Relaxed structures from a DFT study of Ge on Al's site in YAl3N4 (Cm)

They can include metastable forms and reference structures, such as a clean host or a free molecule. Learned potentials proposed many of the starting structures, and made any amorphous part.

A periodic cell (Al53GeN72Y18, charge +1), relaxed in r2SCAN:
144
Lattice="-6.4205 -3.2708 -10.0826 -5.9223 -11.4476 0.0128 -11.8446 6.5415 0.0256" pbc="T T T"
Y -12.329 -11.452 -10.066
Y -12.331 -8.18 -10.065
Y -18.252 -3.268 -10.053
Y -18.26 0.005 -10.056
N -12.187 -13.09 -8.707
N -12.188 -9.82 -8.717
N -18.11 -8.178 -8.713
N -12.19 -6.542 -8.724
N -18.111 -4.905 -8.711
N -12.198 -3.271 -8.728
N -18.115 -1.627 -8.707
N -12.191 -0.001 -8.726
N -18.113 1.64 -8.697
N -15.44 -9.816 -8.605
N -21.364 -8.178 -8.588
N -9.525 -8.181 -8.61
N -15.441 -6.542 -8.611
N -21.366 -4.914 -8.578
N -9.519 -4.902 -8.603
N -15.448 -3.266 -8.607
N -9.515 -1.642 -8.601
N -15.447 0.009 -8.596
Al -10.484 -9.818 -7.979
Al -16.404 -8.176 -7.978
Al -22.314 -6.549 -7.986
Al -10.49 -6.547 -7.982
Al -16.404 -4.906 -7.975
Al -10.503 -3.27 -7.988
Al -16.408 -1.632 -7.972
Al -10.49 0.004 -7.987
Al -16.395 1.642 -8.001
Al -13.677 -9.811 -7.617
Al -19.586 -8.176 -7.604
Al -13.678 -6.542 -7.618
Al -19.588 -4.903 -7.601
Al -7.762 -4.932 -7.641
Al -13.682 -3.27 -7.621
Al -19.599 -1.636 -7.603
Al -7.759 -1.609 -7.641
Al -13.672 -0.001 -7.618
N -13.55 -11.451 -6.621
N -13.552 -8.18 -6.634
N -19.474 -6.541 -6.618
N -7.632 -6.537 -6.632
N -13.558 -4.906 -6.636
N -19.471 -3.266 -6.616
N -7.615 -3.27 -6.634
N -13.558 -1.635 -6.634
N -13.557 1.637 -6.632
N -11.047 -9.827 -6.108
N -16.972 -8.176 -6.109
N -11.06 -6.548 -6.119
N -16.972 -4.902 -6.107
N -11.06 -3.274 -6.12
N -5.133 -1.655 -6.117
N -16.971 -1.621 -6.099
N -11.061 0 -6.123
N -16.981 1.654 -6.093
Al -11.957 -11.428 -5.579
Al -11.945 -8.184 -5.602
Al -6.035 -6.562 -5.593
Al -17.853 -6.54 -5.596
Al -11.95 -4.913 -5.607
Al -17.857 -3.269 -5.59
Ge -6.017 -3.27 -5.601
Al -11.948 -1.634 -5.608
Al -11.938 1.639 -5.61
Y -9.114 -9.811 -5.024
Y -15.045 -8.175 -5.018
Y -20.942 -6.54 -4.992
Y -9.142 -6.542 -5.027
Y -15.046 -4.907 -5.014
Y -9.148 -3.27 -5.028
Y -15.041 -1.637 -5.011
Y -9.142 0.003 -5.033
Y -15.024 1.632 -5.005
N -8.978 -11.448 -3.678
N -8.976 -8.174 -3.677
N -14.902 -6.543 -3.667
N -8.978 -4.902 -3.687
N -14.901 -3.274 -3.665
N -8.981 -1.636 -3.689
N -14.9 0 -3.665
N -8.981 1.635 -3.684
N -14.889 3.27 -3.671
N -12.23 -8.18 -3.561
N -18.158 -6.541 -3.552
N -6.308 -6.541 -3.574
N -12.23 -4.909 -3.564
N -6.299 -3.27 -3.604
N -12.233 -1.637 -3.565
N -6.31 0.001 -3.574
N -12.236 1.633 -3.565
N -18.154 -3.269 -3.547
Al -7.273 -8.184 -2.938
Al -13.196 -6.543 -2.934
Al -19.113 -4.904 -2.917
Al -7.286 -4.937 -2.941
Al -13.194 -3.274 -2.932
Al -7.289 -1.603 -2.944
Al -13.191 -0.004 -2.926
Al -7.279 1.645 -2.942
Al -13.181 3.271 -2.929
Al -10.464 -8.176 -2.572
Al -16.387 -6.54 -2.564
Al -10.467 -4.907 -2.575
Al -16.385 -3.27 -2.561
Al -4.495 -3.27 -2.563
Al -10.469 -1.636 -2.575
Al -16.379 -0.002 -2.554
Al -4.537 0.005 -2.581
Al -10.465 1.634 -2.576
N -10.341 -9.811 -1.586
N -10.336 -6.539 -1.591
N -16.269 -4.905 -1.573
N -4.42 -4.903 -1.601
N -10.339 -3.271 -1.595
N -16.263 -1.634 -1.572
N -4.421 -1.636 -1.602
N -10.344 -0.002 -1.593
N -10.351 3.271 -1.59
N -7.834 -8.18 -1.071
N -13.764 -6.542 -1.065
N -7.831 -4.906 -1.084
N -13.76 -3.274 -1.062
N -7.84 -1.636 -1.088
N -13.762 -0.001 -1.057
N -1.92 0 -1.087
N -7.848 1.638 -1.078
N -13.769 3.272 -1.063
Al -8.73 -9.812 -0.561
Al -8.726 -6.544 -0.563
Al -14.648 -4.908 -0.56
Al -8.728 -3.273 -0.568
Al -2.805 -1.632 -0.572
Al -8.732 0.002 -0.564
Al -8.734 3.274 -0.567
Al -14.645 -1.64 -0.549
Al -14.648 1.631 -0.542
Y -11.835 -6.541 0.021
Y -17.763 -4.906 0.038
Y -11.832 -3.27 0.025
Y -5.921 -1.639 0.009
Y -5.924 1.636 0.007

A periodic cell (Al53GeN72Y18, charge -1), relaxed in r2SCAN:
144
Lattice="-6.4205 -3.2708 -10.0826 -5.9223 -11.4476 0.0128 -11.8446 6.5415 0.0256" pbc="T T T"
Y -18.283 -6.55 -10.048
Y -18.221 -3.299 -10.038
N -12.184 -13.003 -8.827
N -12.21 -9.757 -8.775
N -12.204 -6.55 -8.768
N -12.185 -3.32 -8.753
N -18.101 1.587 -8.802
N -18.138 -8.188 -8.704
N -18.123 -4.931 -8.686
N -9.527 -4.949 -8.658
N -18.121 -1.642 -8.708
N -9.577 -1.612 -8.697
N -12.215 -0.009 -8.733
N -15.488 -9.83 -8.584
N -21.377 -8.175 -8.649
N -9.495 -8.188 -8.598
N -15.471 -6.546 -8.561
N -21.35 -4.886 -8.634
N -15.474 -3.256 -8.572
N -15.433 -0.016 -8.64
Al -22.324 -6.504 -8.057
Al -16.397 1.612 -8.059
Al -10.51 -9.797 -8.026
Al -16.433 -8.183 -7.963
Al -10.502 -6.561 -8.024
Al -16.421 -4.914 -7.953
Al -10.469 -3.301 -8.019
Al -16.419 -1.63 -7.968
Al -10.514 0.002 -7.99
Al -7.776 -4.957 -7.764
Al -7.798 -1.58 -7.792
Al -13.685 -9.799 -7.657
Al -19.62 -8.184 -7.6
Al -13.67 -6.545 -7.639
Al -19.612 -4.906 -7.593
Al -13.666 -3.288 -7.644
Al -19.599 -1.633 -7.601
Al -13.684 -0.015 -7.622
N -7.709 -3.26 -6.991
N -13.581 -11.457 -6.682
N -7.637 -6.521 -6.656
N -13.561 -8.177 -6.646
N -19.515 -6.551 -6.598
N -13.531 -4.911 -6.646
N -19.472 -3.268 -6.612
N -13.529 -1.658 -6.646
N -13.584 1.624 -6.62
N -5.127 -1.602 -6.274
N -11.072 -9.828 -6.151
N -16.969 1.611 -6.235
N -16.998 -8.182 -6.099
N -11.047 -6.555 -6.145
N -16.988 -4.909 -6.088
N -10.986 -3.281 -6.127
N -16.979 -1.618 -6.098
N -11.05 -0.005 -6.116
Al -11.964 -11.461 -5.657
Ge -6.158 -3.26 -5.731
Al -11.946 -8.184 -5.63
Al -17.887 -6.546 -5.58
Al -6.031 -6.522 -5.631
Al -11.913 -4.904 -5.623
Al -17.865 -3.265 -5.581
Al -11.912 -1.658 -5.612
Al -11.958 1.626 -5.6
Y -9.148 -9.807 -5.054
Y -8.981 -3.273 -5.105
Y -15.053 -8.203 -5.035
Y -9.127 -6.506 -5.035
Y -15.034 -4.917 -5.045
Y -3.281 -1.653 -5.039
Y -15.03 -1.63 -5.038
Y -9.11 -0.046 -5.032
Y -15.11 1.653 -5.018
N -8.962 -11.447 -3.719
N -8.977 -8.158 -3.715
N -14.887 -6.555 -3.705
N -8.964 -4.863 -3.681
N -14.882 -3.277 -3.705
N -8.955 -1.69 -3.677
N -14.873 0.008 -3.698
N -8.961 1.601 -3.705
N -12.231 -8.196 -3.596
N -18.155 -6.549 -3.552
N -6.297 -6.5 -3.552
N -12.218 -4.915 -3.586
N -18.148 -3.256 -3.56
N -12.215 -1.643 -3.581
N -6.3 -0.048 -3.577
N -12.228 1.639 -3.574
N -14.94 3.267 -3.638
Al -7.275 -8.15 -2.968
Al -13.18 -6.553 -2.964
Al -13.176 -3.278 -2.959
Al -7.255 1.6 -2.958
Al -19.107 -4.902 -2.937
Al -13.169 -0.003 -2.943
Al -13.214 3.266 -2.939
Al -7.317 -4.861 -2.801
Al -7.303 -1.695 -2.8
Al -10.472 -8.179 -2.607
Al -16.374 -6.549 -2.596
Al -10.452 -4.895 -2.574
Al -16.369 -3.274 -2.596
N -6.322 -3.285 -2.57
Al -10.445 -1.648 -2.573
Al -16.34 0.005 -2.563
Al -4.513 -0.008 -2.597
Al -10.457 1.628 -2.608
Al -4.48 -3.279 -2.393
N -10.332 -9.807 -1.637
N -10.387 -6.562 -1.61
N -16.253 -4.914 -1.623
N -10.372 -3.269 -1.571
N -16.218 -1.651 -1.621
N -4.298 -1.557 -1.552
N -10.351 0.02 -1.606
N -10.3 3.263 -1.641
N -4.291 -4.996 -1.526
N -7.857 -8.167 -1.103
N -13.758 -6.546 -1.1
N -13.755 -3.287 -1.097
N -13.693 -0.036 -1.071
N -1.868 0.031 -1.105
N -7.81 1.632 -1.082
N -13.742 3.26 -1.061
N -7.991 -4.969 -0.974
N -7.962 -1.578 -0.966
Al -8.721 -9.804 -0.609
Al -14.645 -4.914 -0.599
Al -14.622 -1.642 -0.581
Al -2.749 -1.611 -0.554
Al -8.702 3.26 -0.599
Al -8.792 -6.579 -0.529
Al -8.772 -3.268 -0.512
Al -8.754 0.039 -0.526
Al -14.588 1.591 -0.501
Y -5.902 -8.103 -0.076
Y -5.962 -4.863 -0.109
Y -5.93 -1.662 -0.09
Y -11.858 -6.547 0.021
Y -17.722 -4.894 0.016
Y -5.867 1.605 0.006
Y -11.796 3.223 -0.038

A periodic cell (Al53GeN72Y18, charge -1), relaxed in r2SCAN:
144
Lattice="-6.4205 -3.2708 -10.0826 -5.9223 -11.4476 0.0128 -11.8446 6.5415 0.0256" pbc="T T T"
Y -18.187 -3.273 -10.052
Y -18.229 -6.52 -10.047
Y -12.207 -4.9 -10.004
Y -6.429 -3.263 -10.031
Y -12.199 -1.629 -10.006
Y -18.194 0.001 -10.045
N -9.639 -5.107 -8.799
N -9.647 -1.425 -8.827
N -12.216 -13.058 -8.687
N -12.214 -9.823 -8.731
N -18.129 -8.157 -8.698
N -12.246 -6.604 -8.725
N -18.107 -4.893 -8.683
N -18.115 -1.639 -8.695
N -12.255 0.066 -8.718
N -18.139 1.628 -8.669
N -15.466 -9.759 -8.607
N -21.384 -8.175 -8.574
N -9.52 -8.236 -8.594
N -15.46 -6.524 -8.578
N -21.369 -4.923 -8.574
N -15.426 -3.253 -8.573
N -12.088 -3.265 -8.644
N -15.464 0.013 -8.583
Al -10.507 -9.84 -7.986
Al -16.419 -8.15 -7.961
Al -10.531 -6.622 -8.016
Al -16.405 -1.629 -7.953
Al -10.534 0.082 -8.012
Al -16.422 1.646 -7.956
Al -22.344 -6.545 -7.947
Al -16.395 -4.888 -7.95
Al -10.28 -3.268 -7.923
Al -7.928 -4.96 -7.792
Al -7.935 -1.568 -7.804
Al -13.699 -9.807 -7.62
Al -19.603 -8.168 -7.584
Al -13.698 -6.549 -7.607
Al -19.597 -4.903 -7.583
Al -13.613 -3.264 -7.594
Al -19.605 -1.646 -7.593
Al -13.702 0.019 -7.595
N -8.44 -3.261 -7.304
N -13.599 -11.469 -6.651
N -7.658 -6.519 -6.664
N -13.577 -8.185 -6.614
N -19.467 -6.535 -6.593
N -13.542 -4.912 -6.62
N -19.471 -3.271 -6.592
N -13.547 -1.62 -6.607
N -13.557 1.655 -6.598
N -11.086 -9.832 -6.124
N -16.969 -8.169 -6.091
N -11.067 -6.557 -6.133
N -16.963 -4.892 -6.084
N -16.986 -1.615 -6.092
N -5.093 -1.629 -6.112
N -11.045 0.011 -6.122
N -16.938 1.633 -6.085
N -11.047 -3.269 -6.026
Al -11.973 -11.466 -5.612
Al -11.956 -8.182 -5.607
Al -17.847 -6.532 -5.573
Al -6.04 -6.521 -5.62
Al -11.922 -4.89 -5.59
Al -17.858 -3.262 -5.57
Al -11.918 -1.646 -5.582
Al -11.93 1.637 -5.594
Ge -6.11 -3.271 -5.494
Y -8.966 -3.249 -5.134
Y -9.152 -9.809 -5.039
Y -15.046 -8.185 -4.984
Y -9.146 -6.509 -5.044
Y -15.03 -4.902 -5.005
Y -15.051 -1.634 -5.006
Y -9.126 -0.015 -5.004
Y -15.035 1.639 -4.974
Y -15.028 4.887 -4.978
N -8.937 -11.435 -3.692
N -8.959 -8.154 -3.716
N -14.884 -6.533 -3.655
N -8.941 -4.865 -3.71
N -14.878 -3.268 -3.653
N -8.913 -1.666 -3.675
N -8.93 1.623 -3.66
N -12.223 -8.167 -3.572
N -6.278 -6.519 -3.568
N -14.859 -0.012 -3.646
N -6.288 -0.012 -3.578
N -14.844 3.26 -3.624
N -18.122 -6.539 -3.531
N -12.215 -4.907 -3.537
N -18.126 -3.256 -3.538
N -12.195 -1.631 -3.528
N -12.183 1.622 -3.548
N -6.206 -3.282 -3.262
Al -7.253 -8.147 -2.969
Al -13.176 -6.532 -2.924
Al -19.088 -4.893 -2.907
Al -7.262 -4.888 -2.907
Al -13.168 -3.269 -2.918
Al -7.226 -1.647 -2.868
Al -13.152 -0.016 -2.909
Al -7.223 1.63 -2.915
Al -13.134 3.254 -2.912
Al -10.455 -8.155 -2.607
Al -10.419 -4.875 -2.588
Al -10.405 -1.65 -2.573
Al -4.517 0.002 -2.608
Al -10.414 1.623 -2.556
Al -16.358 -6.537 -2.537
Al -16.365 -3.27 -2.545
Al -4.456 -3.28 -2.494
Al -16.343 0.001 -2.539
N -10.338 -9.794 -1.663
N -10.326 -6.53 -1.614
N -10.298 -3.262 -1.564
N -16.226 -1.636 -1.563
N -4.36 -1.602 -1.614
N -10.266 -0.008 -1.577
N -10.288 3.261 -1.579
N -16.27 -4.902 -1.543
N -4.33 -4.938 -1.55
N -7.81 -8.134 -1.121
N -13.757 -6.533 -1.053
N -7.855 -4.907 -1.058
N -1.902 0.025 -1.087
N -13.693 3.243 -1.057
N -13.742 -3.281 -1.043
N -7.77 -1.618 -1.003
N -13.702 -0.026 -1.035
N -7.75 1.64 -1.031
Al -8.732 -9.753 -0.634
Al -8.728 -6.529 -0.567
Al -2.777 -1.662 -0.605
Al -14.648 -4.904 -0.531
Al -8.688 -3.249 -0.525
Al -14.62 -1.642 -0.529
Al -8.655 0.01 -0.523
Al -14.591 1.607 -0.507
Al -8.673 3.259 -0.541
Y -5.902 -8.185 -0.005
Y -11.823 -6.505 0.003
Y -5.912 -4.926 -0.024

A periodic cell (Al26GeN36Y9, charge -1), relaxed in r2SCAN:
72
Lattice="0 -9.8123 0 9.1326 0 5.0285 -8.6343 -4.9061 5.0669" pbc="T T T"
Y -0.013 -9.797 0.027
N 0.16 -8.089 1.286
N 0.148 -4.888 1.275
N 0.161 -1.694 1.288
Al 1.877 -8.133 2.016
Al 1.85 -4.885 2.029
Al 1.873 -1.642 2.019
Al -1.436 -8.081 2.25
Al -1.435 -1.696 2.251
Al -1.324 -4.888 2.406
N -1.715 -9.794 2.858
N 4.673 -8.167 3.373
N -1.213 -6.541 3.385
N 4.715 -4.889 3.415
N -1.216 -3.236 3.386
N 4.672 -1.612 3.378
N 1.35 -8.145 3.883
N 1.245 -4.883 3.904
N 1.335 -1.618 3.887
N -4.559 -9.795 4.022
N 7.137 -6.558 3.969
N -4.579 -6.498 3.951
N -4.581 -3.278 3.95
N 7.138 -3.223 3.97
Ge 0.344 -9.783 4.401
Al 6.274 -8.16 4.419
Al 0.394 -6.539 4.426
Al 0.387 -3.235 4.43
Al 6.275 -1.621 4.422
Al -5.437 -11.439 4.504
Al -5.436 -8.152 4.502
Al -5.503 -4.889 4.459
Al 6.301 -4.892 4.466
Y -2.513 -9.799 4.942
Y -2.667 -13.06 5.045
Y -2.667 -6.539 5.045
Y 3.175 -4.897 4.974
Y 3.253 -11.406 5.086
Y 3.263 -8.19 5.086
N -2.532 -11.399 6.37
N -2.533 -8.198 6.371
N 5.93 -8.057 6.362
N 3.33 -6.487 6.354
N -2.557 -4.895 6.386
N 3.329 -3.298 6.351
N 5.932 -1.726 6.364
N -5.783 -11.419 6.515
N 3.451 -9.801 6.457
N -5.783 -8.168 6.515
N 0.105 -6.544 6.506
N -5.831 -4.888 6.468
N 6.025 -4.889 6.489
N 0.106 -3.236 6.51
Al 5.037 -6.489 7.088
Al -0.856 -4.891 7.141
Al 5.036 -3.29 7.088
Al -0.864 -11.396 7.216
N 0.163 -9.799 7.194
Al 5.263 -9.798 7.169
Al -0.865 -8.199 7.216
Al -4.024 -11.415 7.48
Al -4.024 -8.176 7.48
Al 1.892 -6.517 7.499
Al -4.071 -4.891 7.465
Al 1.894 -3.265 7.5
Al 1.995 -9.8 7.63
N 2.133 -11.494 8.518
N 2.135 -8.103 8.514
N 1.988 -4.892 8.494
N -1.437 -14.702 9.006
Y 0.509 -11.396 9.966
Y 0.51 -8.193 9.964

A periodic cell (Al26GeN36Y9, charge +1), relaxed in HSE06:
72
Lattice="0 -9.8123 0 9.1326 0 5.0285 -8.6343 -4.9061 5.0669" pbc="T T T"
Y 0.016 -6.547 0.012
Y 0.016 -3.268 0.012
N 0.149 -4.908 1.35
N 0.151 -8.184 1.358
N 0.151 -1.632 1.358
Al 1.866 -8.183 2.067
Al 1.853 -4.906 2.097
Al 1.866 -1.629 2.067
Al -1.336 -8.153 2.449
Al -1.335 -1.663 2.449
Al -1.331 -4.908 2.459
N 4.717 -8.176 3.436
N 4.716 -4.908 3.434
N 4.718 -1.639 3.437
N -1.186 -9.814 3.464
N -1.209 -6.543 3.458
N -1.209 -3.273 3.458
N 1.276 -11.415 3.975
N -4.641 -9.81 3.969
N 1.276 -8.207 3.976
N -4.637 -6.54 3.974
N 1.295 -4.905 3.974
N -4.638 -3.27 3.974
Al -5.523 -11.451 4.484
Ge 0.398 -9.812 4.484
Al -5.523 -8.172 4.485
Al 6.333 -8.176 4.456
Al 0.387 -6.523 4.495
Al -5.526 -4.906 4.478
Al 6.329 -4.905 4.457
Al 0.387 -3.288 4.495
Al 6.333 -1.634 4.456
Y -2.717 -13.085 5.061
Y -2.731 -9.813 5.065
Y 3.239 -8.174 5.05
Y -2.717 -6.541 5.061
Y -8.628 -4.908 5.069
Y 3.235 -4.908 5.052
Y 3.238 -1.64 5.05
N -2.564 -11.446 6.395
N 3.371 -9.813 6.376
N -2.563 -8.181 6.395
N 3.36 -6.546 6.388
N -2.561 -4.907 6.4
N 3.36 -3.268 6.387
N -5.82 -11.451 6.539
N 0.118 -9.812 6.466
N -5.819 -8.173 6.54
N 6.039 -8.178 6.515
N 0.107 -6.541 6.513
N -5.815 -4.906 6.534
N 6.033 -4.905 6.507
N 0.107 -3.27 6.513
N 6.04 -1.634 6.516
Al -0.868 -11.473 7.143
Al 5.068 -9.812 7.128
Al -0.868 -8.15 7.143
Al 5.064 -6.537 7.135
Al -0.859 -4.906 7.145
Al 5.064 -3.274 7.135
Al -4.039 -11.448 7.517
Al 1.923 -9.814 7.514
Al -4.038 -8.18 7.517
Al 1.883 -6.542 7.502
Al -4.032 -4.908 7.52
Al 1.884 -3.273 7.502
N 1.994 -11.445 8.485
N 1.994 -8.182 8.485
N 1.991 -4.907 8.488
N -1.408 -11.444 9.009
N -1.408 -8.178 9.009
N -1.417 -4.905 9.014

A periodic cell (Al26GeN36Y9, charge -1), relaxed in HSE06:
72
Lattice="0 -9.8123 0 9.1326 0 5.0285 -8.6343 -4.9061 5.0669" pbc="T T T"
N 0.158 -8.089 1.232
N 0.161 -1.724 1.236
N 0.15 -4.907 1.288
Al 1.859 -8.134 1.997
Al 1.855 -4.905 2.04
Al 1.862 -1.678 1.998
Al -1.359 -8.127 2.301
Al -1.359 -1.691 2.302
Al -1.323 -4.909 2.418
N -1.259 -9.814 3.1
N 4.65 -8.2 3.433
N -1.22 -6.556 3.408
N -1.218 -3.261 3.408
N 4.653 -1.617 3.432
N 4.685 -4.908 3.463
N 1.296 -8.154 3.834
N 1.303 -1.658 3.835
N 1.26 -4.903 3.927
N -4.536 -9.81 4.009
N 7.199 -9.81 3.976
N 7.064 -6.601 4.034
N -4.551 -6.515 3.988
N -4.55 -3.293 3.987
N 7.066 -3.207 4.035
Ge 0.277 -9.814 4.33
Al 0.389 -6.553 4.423
Al 0.39 -3.256 4.424
Al -5.419 -11.463 4.543
Al -5.42 -8.159 4.543
Al 6.254 -8.207 4.494
Al -5.481 -4.904 4.48
Al 6.277 -4.904 4.508
Al 6.254 -1.602 4.492
Y -2.539 -9.814 4.984
Y 3.175 -4.907 5.035
Y -2.643 -13.073 5.083
Y 3.168 -11.429 5.053
Y 3.162 -8.2 5.053
Y -2.642 -6.552 5.084
Y -8.609 -4.907 5.067
N -2.55 -11.401 6.402
N 3.334 -9.813 6.424
N -2.549 -8.226 6.402
N 3.36 -6.542 6.366
N -2.56 -4.907 6.421
N 3.361 -3.274 6.367
N 0.11 -13.05 6.548
N -5.763 -11.435 6.536
N -5.763 -8.189 6.533
N 5.968 -8.169 6.487
N 0.11 -6.571 6.546
N -5.835 -4.905 6.475
N 6.017 -4.906 6.523
N 5.967 -1.643 6.487
Al 5.06 -6.535 7.132
Al 5.061 -3.277 7.132
Al 5.065 -9.812 7.153
Al -0.853 -4.905 7.176
Al -0.901 -11.391 7.279
Al -0.901 -8.231 7.28
Al -4.026 -11.437 7.533
N 0.107 -9.811 7.546
Al -4.025 -8.193 7.531
Al 1.922 -6.549 7.527
Al -4.081 -4.909 7.498
Al 1.922 -3.269 7.527
Al 1.961 -9.814 7.691
N 2.03 -4.909 8.486
N 2.168 -11.516 8.557
N 2.167 -8.113 8.558
Y 0.477 -11.382 9.934
Y 0.477 -8.24 9.937

A periodic cell (Al26GeN36Y9, net moment 1 μB), relaxed in HSE06:
72
Lattice="0 -9.8123 0 9.1326 0 5.0285 -8.6343 -4.9061 5.0669" pbc="T T T"
N 0.157 -8.136 1.285
N 0.15 -4.907 1.325
N 0.158 -1.68 1.287
Al 1.872 -8.155 2.016
Al 1.873 -1.656 2.016
Al 1.855 -4.905 2.071
Al -1.36 -8.129 2.351
Al -1.329 -4.909 2.439
Al -1.359 -1.69 2.352
N -1.238 -9.815 3.224
N 4.676 -8.189 3.442
N -1.216 -6.554 3.429
N -1.217 -3.265 3.429
N 4.677 -1.628 3.441
N 4.7 -4.908 3.454
N 1.293 -8.173 3.877
N 1.293 -1.634 3.877
N -4.559 -9.811 4.006
N 7.144 -6.574 4.007
N -4.59 -6.527 3.981
N 1.276 -4.903 3.952
N -4.59 -3.282 3.981
N 7.145 -3.234 4.007
Ge 0.344 -9.811 4.303
Al -5.459 -11.454 4.521
Al -5.459 -8.168 4.52
Al 6.288 -8.191 4.479
Al 0.384 -6.538 4.461
Al -5.499 -4.905 4.475
Al 6.3 -4.905 4.493
Al 0.384 -3.27 4.461
Al 6.289 -1.619 4.478
Y -2.594 -9.812 5.03
Y 3.202 -4.908 5.046
Y -2.679 -13.08 5.074
Y 3.193 -11.432 5.058
Y 3.191 -8.195 5.059
Y -2.677 -6.548 5.074
N -2.56 -11.427 6.404
N 3.348 -9.814 6.416
N -2.56 -8.199 6.404
N 3.358 -6.547 6.375
N -2.561 -4.907 6.412
N 3.358 -3.268 6.375
N -5.788 -11.441 6.538
N -5.788 -8.183 6.536
N 5.995 -8.173 6.495
N 0.108 -6.557 6.529
N -5.82 -4.905 6.497
N 6.021 -4.906 6.519
N 0.108 -3.252 6.53
N 5.995 -1.64 6.495
N 0.096 -9.811 7.072
Al 5.064 -9.812 7.15
Al 5.059 -6.536 7.135
Al 5.058 -3.276 7.135
Al -0.888 -11.434 7.232
Al -0.888 -8.188 7.231
Al -0.855 -4.905 7.158
Al -4.034 -11.443 7.528
Al -4.034 -8.187 7.528
Al 1.905 -6.55 7.518
Al -4.056 -4.909 7.513
Al 1.905 -3.267 7.518
Al 1.923 -9.815 7.614
N 2.095 -11.484 8.537
N 2.095 -8.146 8.537
N 2.015 -4.909 8.484
N -1.43 -4.904 9.028
Y 0.5 -11.419 10.028
Y 0.501 -8.206 10.029
Y 0.513 -4.908 10.086

A periodic cell (Al26GeN36Y9, charge +1), relaxed in DD-RSH-CAM:
72
Lattice="0 -9.8123 0 9.1326 0 5.0285 -8.6343 -4.9061 5.0669" pbc="T T T"
Y 0.016 -6.547 0.011
Y 0.017 -3.268 0.011
N 0.147 -4.908 1.347
N 0.149 -8.184 1.357
N 0.15 -1.632 1.357
Al 1.861 -8.183 2.066
Al 1.848 -4.906 2.097
Al 1.862 -1.629 2.066
Al -1.332 -8.153 2.451
Al -1.326 -4.908 2.46
Al -1.331 -1.663 2.451
N 4.72 -8.176 3.438
N 4.718 -4.908 3.435
N 4.72 -1.639 3.438
N -1.183 -9.814 3.467
N -1.206 -6.543 3.459
N -1.206 -3.273 3.459
N 1.277 -11.413 3.976
N -4.641 -9.81 3.968
N 1.276 -8.209 3.976
N -4.637 -6.54 3.973
N 1.294 -4.905 3.974
N -4.638 -3.27 3.973
Al -5.523 -11.451 4.482
Ge 0.398 -9.812 4.484
Al -5.523 -8.172 4.482
Al 6.333 -8.177 4.453
Al 0.387 -6.524 4.494
Al -5.526 -4.905 4.475
Al 6.329 -4.905 4.454
Al 0.386 -3.287 4.494
Al 6.334 -1.634 4.453
Y -2.717 -13.086 5.06
Y -2.732 -9.814 5.065
Y 3.24 -8.174 5.05
Y -2.717 -6.541 5.06
Y -8.628 -4.908 5.068
Y 3.235 -4.908 5.051
Y 3.24 -1.64 5.05
N -2.566 -11.447 6.394
N 3.371 -9.813 6.375
N -2.565 -8.18 6.393
N 3.359 -6.546 6.386
N -2.564 -4.907 6.398
N 3.359 -3.269 6.385
N -5.822 -11.452 6.543
N 0.116 -9.812 6.467
N -5.822 -8.172 6.544
N 6.039 -8.178 6.52
N 0.105 -6.541 6.516
N -5.817 -4.906 6.538
N 6.032 -4.906 6.51
N 0.105 -3.27 6.517
N 6.04 -1.634 6.52
Al -0.873 -11.473 7.141
Al 5.066 -9.812 7.128
Al -0.872 -8.15 7.141
Al 5.06 -6.537 7.135
Al -0.864 -4.906 7.143
Al 5.06 -3.274 7.134
Al -4.035 -11.448 7.519
Al 1.928 -9.814 7.514
Al -4.035 -8.18 7.518
Al 1.887 -6.542 7.503
Al -4.029 -4.908 7.521
Al 1.888 -3.273 7.503
N 1.997 -11.445 8.486
N 1.997 -8.183 8.485
N 1.994 -4.907 8.488
N -1.408 -11.444 9.008
N -1.408 -8.177 9.007
N -1.416 -4.905 9.013

A periodic cell (Al26GeN36Y9, charge -1), relaxed in DD-RSH-CAM:
72
Lattice="0 -9.8123 0 9.1326 0 5.0285 -8.6343 -4.9061 5.0669" pbc="T T T"
N 0.156 -8.096 1.224
N 0.159 -1.719 1.229
N 0.152 -4.908 1.283
Al 1.857 -8.134 1.986
Al 1.852 -4.906 2.042
Al 1.86 -1.68 1.988
Al -1.356 -8.125 2.296
Al -1.356 -1.687 2.296
Al -1.316 -4.907 2.416
N -1.251 -9.811 3.097
N 4.649 -8.201 3.44
N -1.217 -6.554 3.407
N -1.217 -3.258 3.407
N 4.652 -1.611 3.439
N 4.683 -4.906 3.464
N 1.293 -8.165 3.821
N 1.299 -1.649 3.823
N 1.261 -4.905 3.928
N -4.53 -9.811 4.01
N 7.197 -9.811 3.978
N 7.062 -6.603 4.044
N -4.546 -6.519 3.988
N -4.546 -3.29 3.989
N 7.064 -3.208 4.046
Ge 0.265 -9.815 4.323
Al 0.391 -6.559 4.412
Al 0.391 -3.253 4.413
Al -5.422 -11.463 4.537
Al -5.422 -8.16 4.537
Al 6.253 -8.208 4.492
Al -5.473 -4.906 4.477
Al 6.271 -4.906 4.509
Al 6.254 -1.604 4.491
Y -2.525 -9.812 4.99
Y 3.174 -4.909 5.034
Y -2.642 -13.073 5.086
Y 3.155 -11.435 5.055
Y 3.15 -8.192 5.054
Y -2.641 -6.556 5.086
Y -8.608 -4.909 5.054
N -2.548 -11.401 6.406
N 3.324 -9.813 6.417
N -2.547 -8.226 6.408
N 3.364 -6.542 6.363
N -2.559 -4.907 6.416
N 3.363 -3.275 6.364
N -5.761 -11.434 6.535
N -5.761 -8.193 6.532
N 5.968 -8.173 6.491
N -5.832 -4.907 6.473
N 6.018 -4.905 6.527
N 5.965 -1.639 6.491
N 0.107 -13.051 6.555
N 0.108 -6.573 6.554
Al 5.06 -6.536 7.133
Al 5.059 -3.275 7.133
Al 5.051 -9.811 7.152
Al -0.858 -4.906 7.177
Al -0.904 -11.388 7.293
Al -0.904 -8.236 7.295
Al -4.022 -11.437 7.537
Al -4.022 -8.188 7.536
Al 1.932 -6.548 7.526
Al -4.074 -4.906 7.498
Al 1.931 -3.266 7.526
N 0.105 -9.813 7.574
Al 1.957 -9.813 7.693
N 2.044 -4.907 8.484
N 2.165 -11.514 8.559
N 2.166 -8.112 8.559
Y 0.475 -11.387 9.933
Y 0.475 -8.238 9.935
